Relaxed structures from a DFT study of the hcp Ru(0001) / 7 atomic planes of Ta-terminated rock-salt TaN(111) / fcc Cu(111) junction

They can include metastable forms and reference structures, such as a clean host or a free molecule. Learned potentials proposed many of the starting structures, and made any amorphous part.

The stack (Cu65N27Ru60Ta36), relaxed in r2SCAN under constraints:
188
Lattice="9.2423 0 0 -4.6212 8.0041 0 0 0 42" pbc="T T F"
Ru 3.081 0 6.5
Ru 7.702 0 6.5
Ru 0.77 1.334 6.5
Ru 5.391 1.334 6.5
Ru -1.54 2.668 6.5
Ru 3.081 2.668 6.5
Ru 0.77 4.002 6.5
Ru 5.391 4.002 6.5
Ru -1.54 5.336 6.5
Ru 3.081 5.336 6.5
Ru -3.851 6.67 6.5
Ru 0.77 6.67 6.5
Ru 0 0 8.647
Ru 4.621 0 8.647
Ru 2.311 1.334 8.647
Ru 6.932 1.334 8.647
Ru 0 2.668 8.647
Ru 4.621 2.668 8.647
Ru -2.311 4.002 8.647
Ru 2.311 4.002 8.647
Ru 0 5.336 8.647
Ru 4.621 5.336 8.647
Ru -2.311 6.67 8.647
Ru 2.311 6.67 8.647
Ru 3.079 0 10.797
Ru 7.698 0.007 10.785
Ru 0.772 1.331 10.784
Ru 5.381 1.33 10.778
Ru 3.078 2.674 10.783
Ru 7.699 2.668 10.797
Ru 0.76 3.999 10.785
Ru 5.394 3.998 10.782
Ru -1.544 5.343 10.783
Ru 3.077 5.336 10.796
Ru 0.773 6.665 10.782
Ru 5.381 6.667 10.782
Ru 6.901 1.346 12.911
Ru 2.329 1.351 12.91
Ru -0.005 2.641 12.918
Ru 4.619 2.668 12.929
Ru -2.29 4.018 12.906
Ru 2.28 4.016 12.915
Ru -0.005 5.337 12.934
Ru 4.618 5.309 12.91
Ru -2.344 6.68 12.918
Ru 2.328 6.688 12.914
Ru -0.003 7.976 12.916
Ru 4.616 8.002 12.926
Ru 7.721 0.11 15.106
Ru 0.849 1.263 15.087
Ru 5.284 1.295 15.085
Ru 7.695 2.661 15.105
Ru 3.098 2.782 15.082
Ru 5.475 3.929 15.093
Ru 0.653 3.958 15.105
Ru 3.075 5.347 15.095
Ru -1.522 5.454 15.103
Ru 0.855 6.596 15.094
Ru 5.287 6.636 15.107
Ru -1.552 7.999 15.095
Ta 3.03 1.706 17.296
Ta -0.061 1.793 17.319
Ta 6.214 1.778 17.337
Ta -1.57 4.394 17.328
Ta 1.597 4.5 17.32
Ta 4.595 4.537 17.3
Ta 3.091 7.088 17.344
Ta -0.052 7.15 17.322
Ta -3.062 7.131 17.351
N 4.569 2.688 18.371
N 1.511 2.736 18.558
N -0.009 5.29 18.571
N 1.468 7.952 18.619
N 0.052 0.008 18.659
N -3.059 5.338 18.693
N -1.461 2.759 18.764
N 3.064 5.319 18.759
N -1.526 7.966 18.764
Ta 7.667 0.88 19.747
Ta 6.032 3.467 19.833
Ta 4.614 1.046 19.893
Ta 1.64 1.075 19.942
Ta 3.16 3.432 19.898
Ta -1.402 6.153 20.022
Ta 1.413 6.178 19.956
Ta 4.599 6.211 20.035
Ta 0.068 3.576 20.058
N -3.042 7.175 21.038
N 2.969 7.21 21.12
N -0.076 1.628 21.159
N -1.689 4.339 21.16
N 1.778 4.501 21.242
N 6.24 1.775 21.268
N 4.703 4.375 21.272
N 0.076 7.295 21.262
N 3.183 1.735 21.393
Ta 1.488 2.698 22.358
Ta 0.021 5.329 22.353
Ta 3.265 5.476 22.446
Ta -1.388 2.703 22.506
Ta -3.007 5.45 22.516
Ta -1.601 7.83 22.504
Ta 4.647 7.856 22.461
Ta 6.272 0.034 22.619
Ta 4.738 2.665 22.66
N 4.584 0.798 23.717
N 1.57 0.902 23.686
N 3.087 3.588 23.665
N 1.532 6.155 23.706
N 7.904 0.938 23.796
N 0.089 3.625 23.795
N 6.328 3.651 23.805
N -1.418 6.116 23.861
N 4.772 6.163 23.937
Ta 3.139 7.1 24.927
Ta 6.217 1.725 24.968
Ta 3.16 1.788 24.989
Ta 0.159 1.814 25.066
Ta 4.668 4.347 25.064
Ta 1.677 4.44 25.065
Ta 0.072 7.138 25.074
Ta -2.975 7.158 25.064
Ta -1.436 4.399 25.191
Cu 4.523 7.731 27.131
Cu 1.964 7.995 27.136
Cu 4.358 0.909 27.161
Cu 1.816 1.197 27.174
Cu 8.008 1.982 27.233
Cu 5.807 3 27.193
Cu 3.319 3.253 27.175
Cu 0.767 3.451 27.247
Cu 5.552 5.481 27.226
Cu 3.038 5.656 27.162
Cu 0.596 5.888 27.268
Cu -1.68 6.898 27.259
Cu -1.453 4.469 27.644
Cu 5.709 1.241 29.245
Cu 8.145 0.538 29.291
Cu 3.191 1.792 29.27
Cu 0.662 2.292 29.343
Cu 4.898 3.731 29.313
Cu 2.409 4.255 29.259
Cu 4.253 6.138 29.3
Cu 1.81 6.717 29.295
Cu -0.592 7.355 29.345
Cu -3.172 7.894 29.258
Cu 7.413 2.997 29.452
Cu 0.03 4.843 29.46
Cu -2.506 5.543 29.46
Cu 6.735 0.162 31.353
Cu 4.268 0.788 31.362
Cu 1.781 1.361 31.361
Cu -0.726 1.975 31.401
Cu 5.989 2.623 31.389
Cu 3.524 3.229 31.354
Cu 1.07 3.802 31.395
Cu -1.434 4.459 31.424
Cu 5.3 5.088 31.399
Cu 2.83 5.682 31.356
Cu 0.371 6.316 31.403
Cu -2.114 6.955 31.395
Cu 4.621 7.545 31.357
Cu 2.829 0.347 33.417
Cu 0.341 0.963 33.417
Cu 7.095 1.579 33.417
Cu 4.607 2.194 33.417
Cu 2.118 2.81 33.417
Cu -0.37 3.426 33.417
Cu 6.384 4.041 33.417
Cu 3.896 4.657 33.417
Cu 1.407 5.273 33.417
Cu -1.081 5.889 33.417
Cu -3.569 6.504 33.417
Cu 3.185 7.12 33.417
Cu 0.697 7.736 33.417
Cu 8.161 0.552 35.461
Cu 5.673 1.168 35.461
Cu 3.185 1.784 35.461
Cu 0.697 2.4 35.461
Cu 7.451 3.015 35.461
Cu 4.962 3.631 35.461
Cu 2.474 4.247 35.461
Cu -0.014 4.862 35.461
Cu -2.503 5.478 35.461
Cu 4.251 6.094 35.461
Cu 1.763 6.709 35.461
Cu -0.725 7.325 35.461
Cu -3.214 7.941 35.461

The stack (Cu63N27Ru60Ta36), relaxed in r2SCAN under constraints:
186
Lattice="9.2423 0 0 -4.6212 8.0041 0 0 0 42" pbc="T T F"
Ru 3.081 0 6.5
Ru 7.702 0 6.5
Ru 0.77 1.334 6.5
Ru 5.391 1.334 6.5
Ru -1.54 2.668 6.5
Ru 3.081 2.668 6.5
Ru 0.77 4.002 6.5
Ru 5.391 4.002 6.5
Ru -1.54 5.336 6.5
Ru 3.081 5.336 6.5
Ru -3.851 6.67 6.5
Ru 0.77 6.67 6.5
Ru 0 0 8.647
Ru 4.621 0 8.647
Ru 2.311 1.334 8.647
Ru 6.932 1.334 8.647
Ru 0 2.668 8.647
Ru 4.621 2.668 8.647
Ru -2.311 4.002 8.647
Ru 2.311 4.002 8.647
Ru 0 5.336 8.647
Ru 4.621 5.336 8.647
Ru -2.311 6.67 8.647
Ru 2.311 6.67 8.647
Ru 3.072 0.003 10.785
Ru 7.706 0.003 10.782
Ru 0.767 1.333 10.796
Ru 5.39 1.327 10.784
Ru 3.084 2.672 10.784
Ru 7.694 2.671 10.785
Ru 0.768 3.995 10.785
Ru 5.39 4 10.796
Ru -1.537 5.338 10.783
Ru 3.072 5.339 10.783
Ru 0.767 6.668 10.796
Ru 5.39 6.663 10.782
Ru 6.929 1.333 12.934
Ru 2.309 1.362 12.915
Ru 4.641 2.65 12.914
Ru -0.031 2.654 12.917
Ru -2.31 4.03 12.916
Ru 2.307 4.001 12.933
Ru 0.021 5.319 12.917
Ru 4.59 5.322 12.911
Ru -2.314 6.669 12.931
Ru 2.311 6.699 12.912
Ru -4.6 7.987 12.913
Ru -0.03 7.991 12.912
Ru 2.964 0.035 15.112
Ru 7.786 0.068 15.096
Ru 5.408 1.224 15.098
Ru 0.767 1.33 15.1
Ru 3.164 2.74 15.095
Ru 7.593 2.707 15.107
Ru 0.785 3.892 15.102
Ru 5.392 3.999 15.097
Ru -1.455 5.405 15.091
Ru 2.97 5.375 15.105
Ru 5.407 6.561 15.096
Ru 0.773 6.667 15.097
Ta 2.277 2.173 17.323
Ta 5.374 2.287 17.321
Ta -2.345 4.854 17.331
Ta 3.927 4.893 17.313
Ta 0.778 4.952 17.344
Ta 2.282 7.523 17.332
Ta -3.859 7.612 17.328
Ta -0.697 7.561 17.318
Ta -0.722 2.207 17.35
N 2.337 3.985 18.448
N 6.89 1.323 18.476
N -2.281 6.665 18.459
N -0.724 4.039 18.639
N 3.874 1.341 18.698
N 3.871 6.668 18.694
N 0.759 1.332 18.779
N 5.373 4 18.784
N 0.743 6.67 18.783
Ta 2.323 0.324 19.879
Ta 8.331 0.527 19.934
Ta 7.013 3.03 19.857
Ta 0.889 3.189 19.922
Ta 2.298 5.631 19.892
Ta 5.528 0.482 19.99
Ta 3.69 3.182 19.98
Ta -0.918 5.819 19.975
Ta 5.571 5.845 19.967
N 5.353 2.341 21.064
N 3.947 5.045 21.166
N 2.429 7.389 21.207
N -3.936 7.634 21.215
N -0.724 7.636 21.193
N 2.252 2.056 21.257
N -0.713 2.246 21.308
N -2.32 4.705 21.314
N 0.711 4.913 21.3
Ta 6.776 1.274 22.395
Ta 2.439 3.946 22.4
Ta -2.293 6.639 22.381
Ta 3.951 1.383 22.53
Ta 5.232 3.923 22.503
Ta 0.815 6.803 22.472
Ta 0.79 1.238 22.642
Ta 3.928 6.664 22.616
Ta -0.792 3.969 22.69
N 8.337 0.526 23.727
N 0.894 3.103 23.728
N 2.239 5.732 23.688
N 5.493 5.667 23.749
N -0.742 5.874 23.734
N 2.449 0.465 23.811
N 6.822 3.004 23.761
N 5.305 0.458 23.938
N 3.868 2.978 23.957
Ta 3.824 4.868 24.897
Ta -3.863 7.529 24.866
Ta 2.326 7.526 24.941
Ta -0.749 2.234 24.991
Ta -2.253 4.866 24.979
Ta 0.757 4.855 24.993
Ta 2.264 2.237 25.182
Ta -0.827 7.479 25.227
Ta 5.496 2.176 25.274
Cu 3.902 6.673 27.029
Cu 1.149 0.741 27.111
Cu 7.686 0.997 27.112
Cu 0.456 3.125 27.133
Cu 7.161 3.426 27.134
Cu 4.732 3.981 27.126
Cu 2.237 4.868 27.108
Cu -0.546 5.474 27.14
Cu -2.909 6.224 27.088
Cu 3.819 1.352 27.175
Cu 1.055 7.382 27.159
Cu -0.092 1.599 29.121
Cu 6.058 4.686 29.119
Cu 3.584 5.256 29.147
Cu 1.027 5.841 29.136
Cu -1.461 6.567 29.14
Cu -3.967 7.17 29.136
Cu 4.901 0.359 29.22
Cu 2.428 0.99 29.196
Cu 6.663 2.157 29.152
Cu 4.231 2.797 29.194
Cu 1.782 3.417 29.158
Cu -0.745 4.036 29.18
Cu 2.761 7.674 29.15
Cu 8.831 0.144 31.189
Cu 6.361 0.755 31.21
Cu 3.858 1.38 31.228
Cu 1.355 1.993 31.199
Cu -1.124 2.607 31.199
Cu 5.65 3.239 31.196
Cu 3.157 3.846 31.208
Cu 0.671 4.444 31.206
Cu -1.815 5.084 31.197
Cu 4.944 5.697 31.191
Cu 2.45 6.286 31.196
Cu -0.035 6.902 31.201
Cu -2.539 7.532 31.204
Cu 1.023 0.565 33.236
Cu 7.777 1.18 33.236
Cu 5.288 1.796 33.236
Cu 2.8 2.412 33.236
Cu 0.312 3.027 33.236
Cu 7.066 3.643 33.236
Cu 4.577 4.259 33.236
Cu 2.089 4.874 33.236
Cu -0.399 5.49 33.236
Cu -2.888 6.106 33.236
Cu 3.866 6.722 33.236
Cu 1.378 7.337 33.236
Cu -1.11 7.953 33.236
Cu 4.933 0.359 35.28
Cu 2.445 0.975 35.28
Cu -0.044 1.591 35.28
Cu 6.71 2.206 35.28
Cu 4.222 2.822 35.28
Cu 1.734 3.438 35.28
Cu -0.755 4.054 35.28
Cu 5.999 4.669 35.28
Cu 3.511 5.285 35.28
Cu 1.023 5.901 35.28
Cu -1.466 6.516 35.28
Cu -3.954 7.132 35.28
Cu 2.8 7.748 35.28

One of the parted halves (Ru60), relaxed in r2SCAN with the first 24 atoms held:
60
Lattice="9.2423 0 0 -4.6212 8.0041 0 0 0 42" pbc="T T F"
Ru 3.081 0 6.5
Ru 7.702 0 6.5
Ru 0.77 1.334 6.5
Ru 5.391 1.334 6.5
Ru -1.54 2.668 6.5
Ru 3.081 2.668 6.5
Ru 0.77 4.002 6.5
Ru 5.391 4.002 6.5
Ru -1.54 5.336 6.5
Ru 3.081 5.336 6.5
Ru -3.851 6.67 6.5
Ru 0.77 6.67 6.5
Ru 0 0 8.647
Ru 4.621 0 8.647
Ru 2.311 1.334 8.647
Ru 6.932 1.334 8.647
Ru 0 2.668 8.647
Ru 4.621 2.668 8.647
Ru -2.311 4.002 8.647
Ru 2.311 4.002 8.647
Ru 0 5.336 8.647
Ru 4.621 5.336 8.647
Ru -2.311 6.67 8.647
Ru 2.311 6.67 8.647
Ru 3.075 0 10.792
Ru 7.696 0 10.792
Ru 0.764 1.334 10.792
Ru 5.385 1.334 10.792
Ru 3.075 2.668 10.792
Ru 7.696 2.668 10.792
Ru 0.764 4.002 10.792
Ru 5.385 4.002 10.792
Ru -1.546 5.336 10.792
Ru 3.075 5.336 10.792
Ru 0.764 6.67 10.792
Ru 5.385 6.67 10.792
Ru 4.62 0 12.954
Ru 9.241 0 12.954
Ru 2.309 1.334 12.953
Ru 6.931 1.334 12.954
Ru -0.001 2.668 12.954
Ru 4.62 2.668 12.954
Ru 2.309 4.002 12.954
Ru 6.93 4.002 12.953
Ru -0.001 5.336 12.954
Ru 4.62 5.336 12.954
Ru -2.312 6.67 12.954
Ru 2.309 6.67 12.953
Ru 3.078 -0.001 15.026
Ru 7.699 0.001 15.026
Ru 0.766 1.334 15.026
Ru 5.388 1.334 15.025
Ru 3.078 2.669 15.025
Ru 7.699 2.667 15.025
Ru 0.767 4.002 15.026
Ru 5.388 4.002 15.026
Ru -1.543 5.337 15.025
Ru 3.078 5.335 15.025
Ru 0.766 6.67 15.025
Ru 5.389 6.67 15.025

One of the parted halves (Cu65N27Ta36), relaxed in r2SCAN with the first 26 atoms held:
128
Lattice="9.2423 0 0 -4.6212 8.0041 0 0 0 42" pbc="T T F"
Cu 8.841 0.602 33.402
Cu 6.353 1.218 33.402
Cu 3.865 1.833 33.402
Cu 1.376 2.449 33.402
Cu -1.112 3.065 33.402
Cu 5.642 3.681 33.402
Cu 3.154 4.296 33.402
Cu 0.666 4.912 33.402
Cu -1.823 5.528 33.402
Cu 4.931 6.143 33.402
Cu 2.443 6.759 33.402
Cu -0.045 7.375 33.402
Cu -2.534 7.99 33.402
Cu 3.509 0.397 35.447
Cu 1.021 1.013 35.447
Cu 7.775 1.628 35.447
Cu 5.287 2.244 35.447
Cu 2.798 2.86 35.447
Cu 0.31 3.475 35.447
Cu -2.178 4.091 35.447
Cu 4.576 4.707 35.447
Cu 2.087 5.322 35.447
Cu -0.401 5.938 35.447
Cu -2.889 6.554 35.447
Cu 3.865 7.17 35.447
Cu 1.376 7.785 35.447
Ta -1.051 2.268 17.383
Ta 2.062 2.303 17.372
Ta 0.518 4.962 17.395
Ta 3.606 4.965 17.388
Ta -0.954 7.541 17.438
Ta -4.148 7.589 17.396
Ta 2.072 7.606 17.397
Ta 5.209 2.253 17.465
Ta -2.558 4.931 17.557
N 3.514 1.392 18.496
N 0.493 1.353 18.632
N 2.082 4.085 18.647
N -2.572 6.942 18.638
N 6.842 1.29 18.713
N -0.769 3.901 18.702
N 4.974 3.966 18.657
N 0.661 6.656 18.696
N 3.603 6.733 18.704
Ta -1.05 5.787 19.725
Ta 5.103 0.529 19.764
Ta 6.72 3.201 19.757
Ta 5.255 5.782 19.782
Ta 3.509 3.059 19.931
Ta 2.084 0.622 19.958
Ta 0.714 3.038 19.995
Ta 8.359 0.422 20.111
Ta 2.194 5.803 20.1
N 0.475 4.946 20.998
N 1.938 7.692 21.139
N 5.236 2.237 21.193
N -1.065 2.36 21.166
N 3.842 4.804 21.244
N -2.471 4.89 21.183
N -0.927 7.576 21.183
N -3.831 7.414 21.274
N 2.294 2.201 21.477
Ta 0.571 1.334 22.333
Ta 3.628 6.711 22.339
Ta 2.05 4.097 22.438
Ta -0.783 4.094 22.535
Ta 0.646 6.549 22.527
Ta 6.791 1.323 22.566
Ta 5.321 3.944 22.628
Ta -2.307 6.588 22.614
Ta 3.827 1.314 22.666
N 8.421 0.389 23.718
N 2.111 0.47 23.685
N 3.608 3.207 23.723
N 5.191 5.841 23.67
N 5.348 0.241 23.849
N 0.681 3.078 23.799
N 7.022 3.105 23.807
N 2.252 5.758 23.831
N -0.731 5.705 24.035
Ta 5.326 2.201 24.844
Ta 2.265 2.166 25.047
Ta -2.467 4.87 24.968
Ta -3.91 7.53 25.033
Ta -0.942 7.56 24.993
Ta 2.309 7.57 25.041
Ta -0.806 2.117 25.067
Ta 3.832 4.882 25.072
Ta 0.785 4.796 25.192
Cu 6.492 1.342 27.108
Cu 3.952 1.66 27.109
Cu 5.457 3.683 27.109
Cu 2.031 0.199 27.198
Cu 8.723 0.411 27.206
Cu -1.32 3.477 27.169
Cu 2.897 3.908 27.248
Cu -1.629 5.938 27.239
Cu 5.13 6.072 27.206
Cu 0.402 7.344 27.163
Cu 0.91 2.448 27.257
Cu 2.682 6.325 27.271
Cu 0.623 4.938 27.635
Cu 3.563 0.353 29.239
Cu 7.788 1.691 29.226
Cu 5.295 2.232 29.225
Cu 4.512 4.669 29.241
Cu 0.974 0.984 29.317
Cu 2.752 2.726 29.317
Cu -2.253 4.181 29.289
Cu -2.893 6.601 29.321
Cu 3.896 7.128 29.326
Cu 1.486 7.787 29.281
Cu 0.249 3.455 29.442
Cu 2.12 5.262 29.449
Cu -0.416 6.001 29.453
Cu 7.428 0.205 31.345
Cu 4.937 0.803 31.322
Cu 6.7 2.653 31.32
Cu 4.218 3.251 31.325
Cu 2.443 1.386 31.359
Cu -0.06 2.009 31.382
Cu 1.736 3.848 31.399
Cu -0.785 4.499 31.397
Cu 5.97 5.116 31.35
Cu 3.528 5.727 31.387
Cu 1.034 6.36 31.394
Cu -1.49 6.981 31.393
Cu -3.964 7.573 31.38

One of the parted halves (N27Ru60Ta36), relaxed in r2SCAN with the first 24 atoms held:
123
Lattice="9.2423 0 0 -4.6212 8.0041 0 0 0 42" pbc="T T F"
Ru 3.081 0 6.5
Ru 7.702 0 6.5
Ru 0.77 1.334 6.5
Ru 5.391 1.334 6.5
Ru -1.54 2.668 6.5
Ru 3.081 2.668 6.5
Ru 0.77 4.002 6.5
Ru 5.391 4.002 6.5
Ru -1.54 5.336 6.5
Ru 3.081 5.336 6.5
Ru -3.851 6.67 6.5
Ru 0.77 6.67 6.5
Ru 0 0 8.647
Ru 4.621 0 8.647
Ru 2.311 1.334 8.647
Ru 6.932 1.334 8.647
Ru 0 2.668 8.647
Ru 4.621 2.668 8.647
Ru -2.311 4.002 8.647
Ru 2.311 4.002 8.647
Ru 0 5.336 8.647
Ru 4.621 5.336 8.647
Ru -2.311 6.67 8.647
Ru 2.311 6.67 8.647
Ru 3.071 0.004 10.782
Ru 7.705 0.004 10.784
Ru 0.767 1.334 10.796
Ru 5.388 1.327 10.786
Ru 3.084 2.672 10.784
Ru 7.692 2.672 10.782
Ru 0.767 3.995 10.786
Ru 5.389 4.002 10.796
Ru -1.538 5.34 10.784
Ru 3.071 5.34 10.782
Ru 0.767 6.67 10.796
Ru 5.388 6.663 10.786
Ru 6.928 1.333 12.933
Ru 2.308 1.362 12.914
Ru -0.033 2.657 12.915
Ru 4.641 2.651 12.911
Ru -2.313 4.03 12.915
Ru 2.307 4.001 12.933
Ru 0.02 5.319 12.911
Ru 4.588 5.325 12.915
Ru -2.315 6.669 12.933
Ru 2.308 6.698 12.915
Ru -4.601 7.987 12.911
Ru -0.033 7.993 12.915
Ru 2.972 0.04 15.093
Ru 7.784 0.065 15.099
Ru 5.41 1.216 15.107
Ru 0.766 1.334 15.097
Ru 3.163 2.733 15.099
Ru 7.593 2.707 15.093
Ru 0.788 3.884 15.107
Ru 5.387 4.002 15.097
Ru -1.458 5.401 15.099
Ru 2.972 5.376 15.093
Ru 5.41 6.552 15.107
Ru 0.766 6.67 15.097
Ta -0.721 2.216 17.333
Ta 2.26 2.186 17.326
Ta 5.361 2.278 17.322
Ta -2.362 4.855 17.326
Ta 0.74 4.947 17.322
Ta 3.899 4.883 17.332
Ta 2.259 7.523 17.326
Ta -3.882 7.614 17.321
Ta -0.722 7.551 17.332
N 6.942 1.353 18.454
N 2.32 4.02 18.453
N -2.301 6.689 18.453
N 3.799 1.323 18.683
N -0.824 3.991 18.682
N 3.798 6.659 18.682
N 0.732 1.302 18.776
N 5.352 3.97 18.776
N 0.732 6.639 18.775
Ta 5.471 0.513 19.84
Ta 0.849 3.18 19.839
Ta 5.47 5.849 19.839
Ta 2.248 0.28 19.99
Ta 8.295 0.482 19.964
Ta 6.868 2.947 19.99
Ta 3.672 3.152 19.965
Ta 2.248 5.616 19.989
Ta -0.948 5.819 19.963
N -0.646 2.267 21.116
N 3.975 4.937 21.116
N -0.645 7.602 21.116
N 2.163 2.098 21.273
N 5.17 2.183 21.279
N -2.457 4.767 21.272
N 0.551 4.851 21.279
N 2.164 7.433 21.272
N -4.071 7.519 21.28
Ta 6.913 1.354 22.348
Ta 2.294 4.022 22.349
Ta -2.328 6.69 22.349
Ta 3.671 1.153 22.572
Ta 0.561 1.28 22.605
Ta -0.949 3.821 22.573
Ta 5.181 3.949 22.604
Ta 3.672 6.49 22.574
Ta 0.561 6.616 22.605
N 5.403 0.474 23.677
N 0.783 3.142 23.677
N 5.404 5.81 23.677
N 2.036 0.343 23.807
N 8.238 0.268 23.751
N 3.619 2.934 23.751
N 6.657 3.01 23.804
N -1.003 5.602 23.751
N 2.036 5.677 23.806
Ta -0.96 2.133 24.887
Ta 3.661 4.801 24.888
Ta -0.96 7.469 24.887
Ta 2.081 2.136 25.037
Ta 5.156 2.104 25.04
Ta -2.54 4.803 25.036
Ta 0.533 4.772 25.041
Ta -4.087 7.44 25.04
Ta 2.081 7.471 25.036

One of the parted halves (Cu65), relaxed in r2SCAN with the first 26 atoms held:
65
Lattice="9.2423 0 0 -4.6212 8.0041 0 0 0 42" pbc="T T F"
Cu 8.841 0.602 33.402
Cu 6.353 1.218 33.402
Cu 3.865 1.833 33.402
Cu 1.376 2.449 33.402
Cu -1.112 3.065 33.402
Cu 5.642 3.681 33.402
Cu 3.154 4.296 33.402
Cu 0.666 4.912 33.402
Cu -1.823 5.528 33.402
Cu 4.931 6.143 33.402
Cu 2.443 6.759 33.402
Cu -0.045 7.375 33.402
Cu -2.534 7.99 33.402
Cu 3.509 0.397 35.447
Cu 1.021 1.013 35.447
Cu 7.775 1.628 35.447
Cu 5.287 2.244 35.447
Cu 2.798 2.86 35.447
Cu 0.31 3.475 35.447
Cu -2.178 4.091 35.447
Cu 4.576 4.707 35.447
Cu 2.087 5.322 35.447
Cu -0.401 5.938 35.447
Cu -2.889 6.554 35.447
Cu 3.865 7.17 35.447
Cu 1.376 7.785 35.447
Cu 8.837 0.603 27.311
Cu 6.348 1.219 27.311
Cu 3.86 1.836 27.308
Cu 1.373 2.451 27.309
Cu -1.117 3.067 27.306
Cu 5.637 3.683 27.308
Cu 3.149 4.299 27.309
Cu 0.66 4.914 27.309
Cu -1.827 5.531 27.306
Cu 4.927 6.146 27.31
Cu 2.438 6.76 27.311
Cu -0.051 7.377 27.31
Cu -2.538 7.993 27.309
Cu 3.506 0.401 29.328
Cu 1.019 1.015 29.328
Cu 7.772 1.632 29.327
Cu 5.284 2.247 29.327
Cu 2.796 2.864 29.327
Cu 0.305 3.478 29.326
Cu -2.183 4.095 29.325
Cu 4.573 4.709 29.327
Cu 2.083 5.324 29.328
Cu -0.405 5.941 29.327
Cu -2.892 6.558 29.326
Cu 3.859 7.171 29.327
Cu 1.373 7.788 29.329
Cu 7.417 0.194 31.366
Cu 4.929 0.808 31.366
Cu 2.441 1.426 31.366
Cu -0.048 2.041 31.365
Cu 6.706 2.657 31.365
Cu 4.219 3.271 31.366
Cu 1.729 3.888 31.364
Cu -0.76 4.503 31.365
Cu 5.995 5.119 31.364
Cu 3.506 5.734 31.366
Cu 1.017 6.349 31.366
Cu -1.471 6.966 31.366
Cu -3.96 7.582 31.365
